Relaxed structures: amorphous SiO2/HfO2 with an oxide layer of 75% Sn and 25% Po

Each slab has the added oxide between SiO2 below and HfO2 above. Learned potentials melted, quenched and relaxed it. DFT then relaxed only its middle, for up to 12 steps.

A slab (Hf24O112Po2Si24Sn6), relaxed in r2SCAN:
168
Lattice="10.5 0 0 0 10.5 0 0 0 29" pbc="T T F"
O 7.251 0.693 5.099
O 0.292 7.362 5.13
O 4.544 0.043 5.183
O 9.718 9.804 5.215
O 3.735 7.748 5.324
O 1.915 9.595 5.254
O 0.119 4.393 5.547
O 5.562 2.706 5.572
Si 5.759 1.071 5.736
Si 0.486 8.895 5.699
Si 3.477 9.357 5.705
Si 8.717 0.44 5.831
O 9.642 1.796 5.829
O 4.323 5.068 5.829
Si 0.344 5.976 6.026
Si 3.5 6.407 6.286
Si 5.507 4.121 6.444
Si 10.071 3.192 6.542
O 1.92 6.02 6.504
O 6.832 5.11 6.576
O 9.479 6.137 6.956
O 5.866 0.78 7.332
O 8.721 3.647 7.306
O 0.529 8.757 7.333
O 3.595 9.379 7.333
O 8.28 10.356 7.302
Si 8.234 5.179 7.443
O 4.152 6.838 7.713
O 6.113 8.684 7.719
O 0.654 3.058 7.758
O 5.189 3.599 7.952
Si 6.819 10.139 7.985
Si 4.563 8.34 8.137
O 0.574 0.648 8.329
Si 0.458 9.596 8.705
Si 0.751 2.053 9.022
O 8.097 5.504 9.018
O 6.88 0.054 9.539
Si 5.073 3.822 9.543
O 1.731 9.037 9.567
O 9.669 9.383 9.631
O 4.293 8.68 9.695
O 2.182 1.933 9.754
O 5.611 5.289 9.948
O 5.727 2.455 10.139
O 10.191 2.296 10.225
O 3.592 3.943 10.188
Si 2.925 8.628 10.533
Si 8.619 5.656 10.554
Si 6.403 1.089 10.684
O 9.139 7.15 10.762
O 9.86 4.722 10.928
Si 2.703 2.876 10.962
Si 9.445 8.68 11.073
Si 5.973 5.91 11.415
O 2.834 7.298 11.405
O 6.104 7.526 11.437
Si 10.373 3.316 11.493
O 5.326 0.172 11.575
O 7.459 5.269 11.613
O 7.536 1.516 11.701
O 1.472 3.561 11.742
O 2.827 9.853 11.82
O 0.36 8.767 11.894
O 8.304 9.416 11.905
O 3.487 1.974 12.036
Si 4.003 0.525 12.427
O 4.88 5.472 12.529
O 9.761 2.803 12.886
Si 1.451 9.392 12.86
Sn 6.845 8.583 12.961
Sn 3.603 6.821 13.188
Hf 8.18 1.726 13.534
O 0.963 0.16 13.646
O 8.012 7.187 13.71
O 4.965 8.237 13.845
O 2.15 8.303 13.842
O 4.17 0.326 13.979
O 7.159 3.132 14.258
O 7.165 10.153 14.274
O 2.703 5.674 14.555
O 1.906 2.4 14.856
O 10.441 7.076 14.918
Si 8.849 6.856 15.033
O 9.216 0.937 15.136
Po 1.012 4.104 15.247
O 8.762 5.269 15.399
Hf 4.371 9.464 15.448
O 5.434 5.499 15.516
Hf 0.774 0.792 15.568
Sn 7.039 4.41 15.768
Hf 1.331 8.135 15.886
O 3.474 7.753 16.008
Sn 8.239 9.879 16.047
O 2.405 10.035 15.994
O 8.126 7.816 16.196
O 10.33 9.454 16.175
Hf 3.772 5.843 16.411
O 10.453 2.75 16.499
O 5.996 9.183 16.634
O 2.399 4.317 16.782
O 6.421 2.964 16.872
O 1.395 6.828 17.438
O 8.255 0.52 17.82
O 7.428 5.677 17.762
O 0.869 0.753 17.891
Hf 6.674 7.62 17.935
O 4.784 6.502 18.051
O 4.662 1.11 18.174
Po 2.586 2.5 18.188
Sn 9.859 2.113 18.374
Hf 6.116 2.5 18.692
O 4.138 3.698 18.792
O 8.309 8.345 18.785
O 8.328 3.199 18.921
O 0.938 3.268 19.082
O 6.058 9.098 19.348
O 2.918 9.214 19.263
Hf 1.054 6.791 19.363
Hf 8.02 5.106 19.589
O 0.308 8.558 19.57
Hf 7.961 10.036 19.642
Hf 4.514 10.281 19.637
Sn 4.708 5.421 19.738
Hf 1.239 10.232 19.654
O 6.24 4.042 19.945
O 9.783 0.833 20.049
O 9.82 6.02 20.005
O 6.451 1.025 20.133
O 2.797 1.214 20.094
O 2.892 6.287 20.134
O 6.45 6.513 20.121
O 1.111 5.106 21.789
O 4.611 5.104 21.787
O 8.108 5.107 21.79
O 1.112 10.357 21.786
O 4.609 10.353 21.788
O 8.108 10.356 21.785
O 1.111 2.383 21.982
O 4.61 2.38 21.982
O 8.109 2.382 21.981
O 1.109 7.631 21.98
O 4.61 7.629 21.982
O 8.109 7.631 21.981
Hf 2.859 1.266 22.273
Hf 6.359 1.266 22.272
Hf 9.86 1.269 22.268
Hf 2.858 6.515 22.27
Hf 6.358 6.515 22.273
Hf 9.859 6.517 22.273
Hf 1.111 3.852 23.373
Hf 4.611 3.85 23.37
Hf 8.11 3.851 23.372
Hf 1.111 9.102 23.369
Hf 4.61 9.099 23.371
Hf 8.11 9.102 23.368
O 2.86 5.143 23.743
O 6.357 5.142 23.745
O 9.859 5.145 23.745
O 2.859 10.392 23.744
O 6.36 10.393 23.744
O 9.859 10.395 23.738
O 2.86 2.701 23.799
O 6.36 2.701 23.798
O 9.86 2.703 23.797
O 2.859 7.951 23.795
O 6.36 7.951 23.797
O 9.86 7.954 23.796

A slab (Hf24O112Po2Si24Sn6), relaxed in r2SCAN:
168
Lattice="10.5 0 0 0 10.5 0 0 0 29" pbc="T T F"
O 6.674 5.241 5.024
O 9.338 4.465 5.165
O 5.724 2.921 5.268
O 8.583 6.984 5.253
O 5.652 0.36 5.398
O 0.932 2.723 5.541
O 3.814 4.537 5.479
O 0.122 8.522 5.496
O 7.84 9.416 5.492
O 5.369 8.294 5.644
O 1.144 0.239 5.739
Si 5.435 4.437 5.723
Si 8.158 5.497 5.654
O 3.397 1.702 5.831
O 3.029 6.829 5.86
Si 9.041 8.372 5.91
Si 5.002 1.686 6.014
Si 0.051 3.935 6.119
Si 6.322 9.556 6.058
Si 1.845 1.586 6.241
O 1.177 5.092 6.341
Si 1.333 9.261 6.342
Si 2.759 5.348 6.442
O 2.973 9.179 6.385
Si 4.019 7.942 6.476
O 5.596 4.886 7.285
O 8.157 5.403 7.281
O 9.838 3.473 7.513
O 8.956 8.503 7.532
O 5.412 1.902 7.559
O 6.14 9.698 7.676
O 1.737 1.59 7.861
O 4.577 7.365 7.912
O 0.969 8.95 7.899
O 3.217 5.222 8.024
Si 8.679 4.283 8.332
Si 4.744 5.787 8.338
Si 9.995 9.21 8.544
O 9.903 0.354 8.594
O 7.448 3.324 8.79
Si 6.191 2.273 8.929
Si 0.669 1.314 9.108
Si 6.278 9.827 9.26
O 9.637 4.952 9.47
O 6.704 0.872 9.576
O 7.338 8.742 9.746
O 5.118 2.978 9.912
O 5.122 5.615 9.873
O 0.108 2.598 9.997
O 9.834 8.456 9.977
O 4.918 9.437 10.028
O 1.474 0.479 10.22
Si 10.315 4.069 10.661
Si 8.428 8.091 10.72
Si 5.095 4.295 10.844
O 8.103 6.504 10.966
O 1.156 4.532 11.472
O 2.694 9.001 11.512
Si 4.239 9.565 11.472
Si 2.169 0.077 11.617
O 6.486 4.389 11.648
O 3.743 0.62 11.707
O 9.081 4.136 11.743
O 3.777 4.271 11.765
Si 7.844 5.209 11.95
O 8.332 8.81 12.157
Si 2.408 4.65 12.557
O 5.163 8.938 12.648
O 1.334 0.45 12.913
O 2.597 6.099 13.23
O 7.614 5.826 13.437
Po 0.076 2.061 13.509
Sn 8.042 7.738 13.745
O 2.117 3.545 13.768
O 9.432 0.524 14.222
O 9.372 3.562 14.343
O 9.832 7.434 14.288
Si 5.196 9.055 14.278
O 4.979 0.168 14.606
O 6.692 8.653 14.789
O 4.13 8.124 15.02
O 6.266 3.17 15.134
Sn 2.676 6.763 15.085
O 0.845 1.927 15.486
Sn 8.075 3.773 15.733
O 1.014 5.399 15.682
Sn 2.103 3.667 15.847
O 1.474 8.077 15.898
Po 5.555 1.463 16.029
Sn 9.884 0.429 16.119
Sn 10.296 7.007 16.118
O 3.65 2.155 16.312
O 3.487 5.273 16.265
O 8.494 1.905 16.539
O 8.655 5.549 16.473
O 9.284 9.058 16.592
O 2.036 3.532 17.913
O 10.132 0.549 18.137
O 7.349 3.735 18.077
O 2.262 0.155 18.248
O 4.772 0.245 18.155
O 10.062 7.043 18.171
O 4.721 7.239 18.246
O 7.55 0.191 18.337
O 2.263 7.239 18.279
O 7.521 7.24 18.326
O 4.578 3.697 18.358
O 9.844 3.725 18.368
Hf 3.486 5.529 18.395
Hf 3.369 1.926 18.521
Hf 8.586 2.037 18.636
Hf 8.592 5.443 18.585
Hf 3.361 8.938 18.603
Hf 8.576 8.929 18.553
Hf 0.77 3.696 19.745
Hf 0.844 0.229 19.771
Hf 6.052 0.212 19.784
Hf 5.974 3.737 19.771
O 1.952 5.35 19.824
Hf 0.864 7.15 19.773
Hf 6.044 7.211 19.776
O 1.921 2.002 19.977
O 7.109 2.022 20.027
O 7.143 5.421 20.021
O 1.925 8.949 20.058
O 7.11 8.963 20.08
O 9.906 8.993 20.093
O 4.599 1.898 20.204
O 4.633 5.506 20.191
O 9.914 5.524 20.238
O 4.599 9.005 20.199
O 9.889 1.916 20.256
O 0.524 0.217 21.891
O 5.773 0.209 21.886
O 0.518 3.726 21.888
O 5.767 3.712 21.881
O 0.526 7.232 21.898
O 5.774 7.207 21.889
O 3.243 0.216 22.083
O 8.493 0.216 22.087
O 3.237 3.715 22.074
O 8.49 3.722 22.081
O 3.244 7.218 22.086
O 8.496 7.22 22.093
Hf 4.354 1.966 22.363
Hf 9.603 1.971 22.368
Hf 4.357 5.465 22.364
Hf 9.608 5.47 22.377
Hf 4.359 8.966 22.37
Hf 9.612 8.971 22.382
Hf 1.77 0.219 23.476
Hf 7.019 0.214 23.474
Hf 1.77 3.719 23.471
Hf 7.015 3.715 23.469
Hf 1.775 7.22 23.481
Hf 7.021 7.213 23.477
O 0.469 1.978 23.842
O 5.718 1.966 23.84
O 5.722 5.458 23.843
O 5.724 8.962 23.847
O 2.913 1.97 23.893
O 8.16 1.967 23.893
O 0.477 5.474 23.851
O 2.919 5.465 23.892
O 8.165 5.463 23.902
O 0.475 8.978 23.862
O 2.919 8.971 23.898
O 8.165 8.967 23.904

A slab (Hf24O112Po2Si24Sn6), relaxed in r2SCAN:
168
Lattice="10.5 0 0 0 10.5 0 0 0 30" pbc="T T F"
O 9.456 5.36 5.495
O 6.75 5.894 5.517
O 4.896 7.964 5.491
O 4.37 0.25 5.792
O 0.571 7.324 5.792
O 1.628 4.806 5.878
O 4.18 5.397 5.949
O 2.514 9.02 5.893
Si 5.356 6.507 6.11
O 3.513 2.834 6.237
Si 0.357 5.767 6.231
Si 4.083 9.208 6.216
O 0.042 10.028 6.246
O 6.089 2.103 6.258
Si 8.049 5.33 6.322
Si 1.043 8.726 6.452
Si 4.574 1.642 6.61
Si 3.06 4.377 6.55
O 7.927 3.803 6.831
O 8.487 1.21 7.027
Si 7.349 2.369 7.239
Si 9.803 0.37 7.45
O 8.207 6.273 7.643
O 5.62 6.753 7.693
O 4.476 9.098 7.797
O 0.142 5.611 7.852
O 1.114 8.47 8.044
O 4.504 1.344 8.214
O 0.369 1.413 8.154
O 2.906 4.525 8.174
Si 4.758 7.742 8.63
O 9.441 9.755 8.578
O 6.78 2.412 8.775
Si 9.351 6.058 8.757
O 3.315 7.041 8.797
Si 0.017 8.71 9.202
Si 5.627 1.455 9.385
Si 2.855 5.605 9.41
O 9.626 7.409 9.568
O 6.304 0.011 9.692
Si 0.892 1.644 9.673
O 2.358 1.012 9.813
O 9.296 4.86 9.833
O 0.915 3.213 10.004
O 5.563 7.991 9.977
O 1.376 5.715 10.111
Si 0.254 4.561 10.512
O 0.714 9.069 10.621
O 4.907 2 10.741
O 3.803 5.302 10.71
O 10.434 0.999 10.84
Si 6.008 9.333 10.772
Sn 3.513 0.773 11.397
O 7.326 8.958 11.623
O 4.724 9.775 11.671
Si 0.545 10.282 11.724
O 0.045 4.737 12.099
Si 3.855 5.358 12.332
O 1.986 0.126 12.401
O 4.268 3.87 12.819
Po 0.513 6.616 12.792
O 4.88 6.452 12.941
O 2.411 5.8 13.035
O 10.136 9.753 12.954
O 7.892 0.826 13.329
Sn 7.508 9.429 13.509
O 5.773 8.701 14.102
O 3.734 1.771 14.226
O 6.249 2.58 14.19
Si 4.719 3.071 14.165
O 7.226 6.565 14.204
Si 5.718 7.088 14.198
O 10.111 6.051 14.424
O 1.4 8.139 14.454
Si 7.454 1.611 14.681
O 8.776 8.723 14.896
Sn 0.261 9.734 14.905
O 1.426 0.802 15.011
O 8.698 2.439 15.32
O 4.568 4.093 15.388
Si 2.907 1.137 15.533
Po 2.73 6.731 15.555
O 4.92 6.673 15.622
O 7.062 0.378 15.698
Hf 8.619 6.704 15.689
O 3.636 10.289 16.073
O 7.547 5.11 16.481
O 9.94 10.254 16.621
O 2.971 2.232 16.723
O 2.412 4.985 16.656
O 10.295 4.423 16.773
Hf 5.578 4.678 16.937
O 10.088 7.375 16.94
Sn 8.608 3.445 16.99
O 7.335 7.844 16.966
Hf 8.112 9.751 16.99
O 6.65 2.894 17.191
O 2.632 7.804 17.215
Si 1.159 4.59 17.577
Hf 3.511 9.437 17.832
O 5.353 8.965 18.446
O 4.723 3.562 18.546
O 2.068 0.372 18.569
O 7.766 0.617 18.554
O 5.38 5.971 18.572
Sn 3.083 2.179 18.714
O 1.392 3.404 18.697
O 1.1 5.791 18.714
O 4.751 0.933 18.902
O 8.342 6.14 18.941
Hf 10.086 7.21 18.861
O 8.546 3.267 19.031
Hf 6.715 7.521 18.995
O 8.596 8.748 18.97
Hf 6.457 2.131 19.065
O 3.258 8.965 19.929
O 0.541 8.436 20.041
Hf 4.839 4.83 20.278
O 3.173 3.442 20.433
Hf 1.614 4.767 20.449
Sn 8.212 4.769 20.408
Hf 4.912 9.97 20.431
Hf 1.501 10.093 20.389
Hf 8.303 10.182 20.358
O 6.493 3.581 20.495
O 6.653 8.819 20.614
O 10.118 0.551 20.818
O 6.654 0.886 20.85
O 10.109 5.587 20.828
O 3.139 5.966 20.835
O 6.593 6.09 20.858
O 3.181 0.752 20.981
O 1.383 4.809 22.521
O 4.889 4.81 22.523
O 8.383 4.806 22.524
O 1.382 10.059 22.52
O 4.893 10.059 22.522
O 8.383 10.057 22.525
O 1.382 2.082 22.713
O 4.885 2.084 22.715
O 8.382 2.082 22.721
O 1.384 7.333 22.713
O 4.887 7.334 22.716
O 8.385 7.332 22.718
Hf 3.134 0.97 23.004
Hf 6.633 0.966 23.01
Hf 10.132 0.967 23.007
Hf 3.135 6.22 23.004
Hf 6.635 6.217 23.008
Hf 10.133 6.218 23.006
Hf 1.384 3.553 24.102
Hf 4.884 3.553 24.105
Hf 8.383 3.553 24.108
Hf 1.386 8.803 24.103
Hf 4.888 8.803 24.105
Hf 8.386 8.802 24.107
O 3.132 2.406 24.528
O 6.631 2.403 24.535
O 10.134 2.405 24.532
O 3.133 4.846 24.474
O 6.633 4.843 24.482
O 10.132 4.845 24.479
O 3.135 7.656 24.53
O 6.636 7.652 24.534
O 10.137 7.655 24.53
O 3.135 10.096 24.473
O 6.635 10.093 24.483
O 10.134 10.095 24.48

A slab (Hf24O112Po2Si24Sn6), relaxed in r2SCAN:
168
Lattice="10.5 0 0 0 10.5 0 0 0 29" pbc="T T F"
O 3.771 7.743 5.029
O 9.585 5.311 5.133
O 9.933 0.17 5.307
O 9.465 2.635 5.256
O 1.26 6.575 5.306
O 5.697 9.625 5.31
O 1.648 9.165 5.407
O 7.476 1.032 5.67
Si 2.315 7.725 5.726
O 9.752 8.157 5.686
O 6.062 6.858 5.801
Si 5.131 8.196 5.816
Si 10.224 6.617 5.871
Si 9.016 1.282 6.024
O 4.958 1.707 6.007
Si 0.182 9.459 6.023
Si 6.038 0.501 6.133
Si 9.757 3.975 6.061
O 5.662 4.224 6.375
O 0.708 3.971 6.778
Si 4.71 3.021 6.945
O 3.136 3.356 6.973
Si 5.891 5.716 6.975
O 8.655 4.036 7.25
O 2.402 7.455 7.336
O 9.818 6.382 7.442
O 4.741 8.423 7.387
O 9.345 1.273 7.644
O 0.458 9.829 7.599
O 6.136 0.165 7.692
Si 1.774 3.389 7.843
O 4.539 5.926 7.866
O 7.151 5.95 7.963
Si 8.667 5.42 8.083
Si 3.788 7.325 8.143
O 1.317 1.88 8.274
Si 0.189 0.711 8.433
O 5.104 2.772 8.489
Si 5.707 1.24 8.914
O 1.983 4.328 9.117
O 8.92 5.392 9.706
O 3.554 7.657 9.681
O 10.394 0.288 9.936
O 4.708 0.489 10.009
O 6.929 1.288 10.036
O 1.072 8.435 10.314
O 8.976 8.567 10.629
Si 1.707 4.489 10.691
Si 2.363 7.581 10.751
Si 10.354 9.394 10.767
O 0.186 4.121 11.05
O 2.007 6.033 11.038
Si 5.959 0.436 11.107
Si 9.257 4.842 11.209
O 6.378 9.462 11.512
O 2.519 3.407 11.58
O 8.213 3.746 11.678
Sn 7.658 8.095 11.991
O 2.912 8.206 12.14
O 6.35 6.71 12.17
O 0.04 9.925 12.283
O 9.424 6.036 12.367
O 5.774 1.282 12.471
O 5.577 4.016 12.766
Sn 7.063 2.746 12.876
O 0.927 1.759 13.024
Si 1.924 3.055 13.061
O 8.709 1.345 13.212
Si 10.227 0.673 13.255
O 0.968 7.213 13.628
Si 2.556 7.546 13.571
Sn 5.653 5.714 13.717
Si 9.879 6.872 13.748
O 8.733 8.08 13.674
O 1.432 4.394 13.796
O 3.569 6.254 13.801
O 3.186 2.659 14.052
Po 3.492 0.518 14.299
O 7.385 5.175 14.712
O 2.932 8.704 14.653
O 10.168 0.04 14.755
O 7.117 2.367 14.926
O 6.062 7.527 15.111
O 5.176 10.201 15.075
Hf 2.87 4.691 15.227
O 9.652 6.434 15.317
O 4.85 4.37 15.387
Sn 8.649 1.095 15.475
O 9.946 2.498 15.914
Sn 7.823 6.882 15.998
O 2.908 0.846 16.116
Sn 6.611 3.869 16.164
Po 4.478 8.483 16.201
O 3.041 6.344 16.436
O 1.691 3.855 16.529
O 7.669 0.242 16.908
Si 0.473 2.943 17.043
O 6.561 5.665 17.014
O 7.195 2.874 17.814
O 8.026 7.789 17.812
O 1.903 9.527 17.88
O 4.778 9.978 17.924
O 1.209 1.881 18.08
Hf 2.91 0.677 18.2
O 4.652 1.976 18.183
O 10.092 3.749 18.158
Hf 6.372 0.862 18.296
O 4.761 7.412 18.319
Hf 2.912 6.221 18.45
O 1.057 7.155 18.37
O 4.433 4.853 18.786
O 8.251 5.346 18.863
Hf 10.229 5.746 19.024
Hf 6.278 5.936 18.976
O 1.698 4.833 19.244
O 9.948 9.712 19.52
Hf 1.232 8.792 19.602
O 6.638 9.847 19.642
Hf 8.337 8.659 19.686
Hf 4.776 3.178 19.819
Hf 8.256 3.483 19.816
Hf 4.721 8.821 19.821
Hf 0.936 3.064 19.879
O 3.079 10.029 19.994
O 6.481 1.938 20.145
O 2.891 2.256 20.176
O 3.006 7.401 20.186
O 9.745 2.012 20.268
O 6.413 4.421 20.257
O 9.815 7.268 20.292
O 6.447 7.402 20.31
O 9.97 4.506 20.535
O 1.163 3.217 21.918
O 4.669 3.216 21.912
O 8.167 3.217 21.915
O 1.168 8.468 21.928
O 4.67 8.469 21.928
O 8.171 8.471 21.929
O 1.167 0.69 22.115
O 4.668 0.689 22.114
O 8.168 0.69 22.122
O 1.169 5.942 22.116
O 4.669 5.942 22.111
O 8.168 5.945 22.116
Hf 2.918 1.806 22.398
Hf 6.417 1.805 22.4
Hf 9.917 1.808 22.404
Hf 2.919 7.059 22.409
Hf 6.418 7.06 22.408
Hf 9.919 7.06 22.41
Hf 1.167 4.471 23.502
Hf 4.668 4.469 23.496
Hf 8.166 4.469 23.5
Hf 1.168 9.724 23.511
Hf 4.667 9.723 23.511
Hf 8.168 9.722 23.515
O 2.917 0.373 23.932
O 6.414 0.371 23.936
O 9.919 0.373 23.936
O 2.919 3.178 23.867
O 6.416 3.175 23.869
O 9.914 3.177 23.875
O 2.919 5.618 23.93
O 6.415 5.617 23.929
O 9.917 5.618 23.93
O 2.918 8.43 23.882
O 6.419 8.427 23.884
O 9.921 8.43 23.885

A slab (Hf24O112Po2Si24Sn6), relaxed in r2SCAN:
168
Lattice="10.5 0 0 0 10.5 0 0 0 30" pbc="T T F"
O 0.125 0.099 5.494
O 0.422 7.996 5.552
O 2.744 9.601 5.701
O 8.546 9.056 5.798
O 8.246 1.367 5.919
Si 1.164 9.407 5.96
O 7.656 3.997 6.103
O 8.871 6.288 6.061
Si 9.131 0.048 6.201
Si 9.46 7.758 6.282
O 6.388 6.367 6.638
O 4.395 0.877 6.651
O 4.925 8.612 6.716
Si 7.702 5.45 6.837
Si 7.792 2.586 6.908
Si 3.871 9.848 6.886
O 3.899 6.18 7.358
Si 5.206 7.167 7.399
O 3.931 3.467 7.462
O 6.352 2.299 7.562
O 1.158 9.436 7.572
Si 4.771 2.083 7.694
O 9.299 10.493 7.831
O 9.624 7.905 7.917
O 8.867 2.793 8.12
Si 3.706 4.853 8.294
O 7.91 5.144 8.443
Si 10.282 9.322 8.378
O 3.472 9.816 8.474
O 2.251 5.004 8.993
O 5.641 7.363 8.964
O 4.45 1.598 9.207
Si 8.786 3.986 9.23
O 4.78 4.968 9.525
O 10.234 4.561 9.653
Si 3.78 0.234 9.77
O 0.068 9.424 9.926
Si 1.222 4.86 10.219
Si 5.15 6.397 10.214
O 2.293 0.534 10.379
O 7.976 3.566 10.549
O 4.822 10.031 10.773
Si 1.17 10.012 10.949
O 1.316 6.233 11.078
O 3.879 6.999 11.055
O 1.646 3.629 11.167
O 6.346 6.179 11.304
O 2.015 8.769 11.494
Si 2.399 7.233 11.767
O 0.242 0.286 11.987
O 6.397 2.128 12.032
Si 7.747 3.026 12.033
O 3.663 2.381 12.251
Po 5.809 9.271 12.502
O 9.066 2.288 12.565
Si 2.274 3.182 12.584
O 7.987 9.276 12.639
Si 5.06 1.979 12.944
Si 6.572 5.757 12.877
Si 10.339 1.385 13.075
O 7.351 4.278 13.06
O 4.978 0.408 13.348
O 1.155 2.283 13.337
O 7.675 6.788 13.447
O 2.469 7.127 13.378
O 10.214 7.644 13.44
O 2.592 4.417 13.545
O 5.172 5.771 13.627
Si 8.668 8.077 13.559
O 5.157 2.938 14.285
O 9.931 0.599 14.403
O 6.006 8.895 14.502
Sn 1.087 6.87 14.801
O 7.021 1.317 15.041
Sn 3.906 4.856 14.96
O 8.551 8.578 15.152
Sn 6.918 3.272 15.413
Hf 8.485 0.136 15.6
O 10.051 5.726 15.602
O 8.816 3.065 15.787
O 2.56 6.039 15.906
Si 6.016 8.622 16.047
O 5.703 4.79 16.052
O 3.352 3.262 16.203
O 0.401 8.012 16.423
O 4.452 8.54 16.443
O 6.725 7.229 16.464
Po 4.386 1.672 16.615
Hf 8.896 7.123 16.694
O 6.853 9.713 16.95
Sn 9.897 4.175 17.012
O 2.471 10.037 17.248
O 9.533 10.475 17.23
O 6.155 2.517 17.326
O 8.053 5.408 17.31
O 0.819 2.842 17.427
Si 3.709 9.118 17.733
Sn 6.029 5.829 17.843
Sn 0.625 9.51 17.793
O 4.098 5.367 18.387
O 0.149 5.538 18.357
O 3.673 1.803 18.527
O 8.725 8.015 18.539
O 4.789 10.005 18.578
O 3.311 7.885 18.696
O 9.024 3.517 18.758
Hf 1.707 2.303 19.037
Hf 2.045 6.184 18.999
O 6.065 7.523 19.115
Hf 7.18 9.368 19.052
O 7.802 0.822 19.163
Hf 7.176 2.809 19.18
O 0.851 8.104 19.195
O 0.67 0.446 19.29
O 2.252 4.222 19.467
O 6.208 4.6 19.456
Hf 4.25 4.179 20.177
Hf 4.487 0.735 20.354
Hf 9.52 0.979 20.369
O 5.631 2.381 20.379
Hf 10.004 4.453 20.362
Hf 9.784 7.575 20.351
Hf 4.549 8.041 20.404
O 0.365 2.598 20.542
O 0.748 6.083 20.695
O 8.793 9.468 20.698
O 5.955 9.622 20.687
O 3.165 2.355 20.835
O 8.625 5.976 20.77
O 3.536 6.154 20.767
O 3.286 9.589 20.842
O 8.368 2.636 20.907
O 4.43 0.794 22.463
O 9.682 0.795 22.475
O 4.43 4.301 22.468
O 9.681 4.298 22.476
O 4.429 7.794 22.465
O 9.682 7.792 22.475
O 1.903 0.794 22.661
O 7.155 0.795 22.665
O 1.9 4.298 22.655
O 7.156 4.296 22.665
O 1.9 7.792 22.661
O 7.154 7.796 22.668
Hf 3.019 2.547 22.943
Hf 3.021 6.045 22.948
Hf 3.018 9.543 22.945
Hf 8.272 2.545 22.956
Hf 8.272 6.047 22.959
Hf 8.27 9.546 22.957
Hf 5.68 0.794 24.049
Hf 0.437 0.794 24.056
Hf 0.438 4.294 24.057
Hf 5.684 4.296 24.053
Hf 0.435 7.793 24.059
Hf 5.68 7.795 24.053
O 4.387 2.546 24.417
O 9.642 2.545 24.43
O 4.386 6.054 24.426
O 9.639 6.051 24.436
O 4.387 9.547 24.418
O 9.643 9.547 24.428
O 1.585 2.547 24.472
O 6.829 2.545 24.477
O 1.584 6.04 24.479
O 6.828 6.044 24.481
O 1.585 9.542 24.478
O 6.829 9.546 24.481
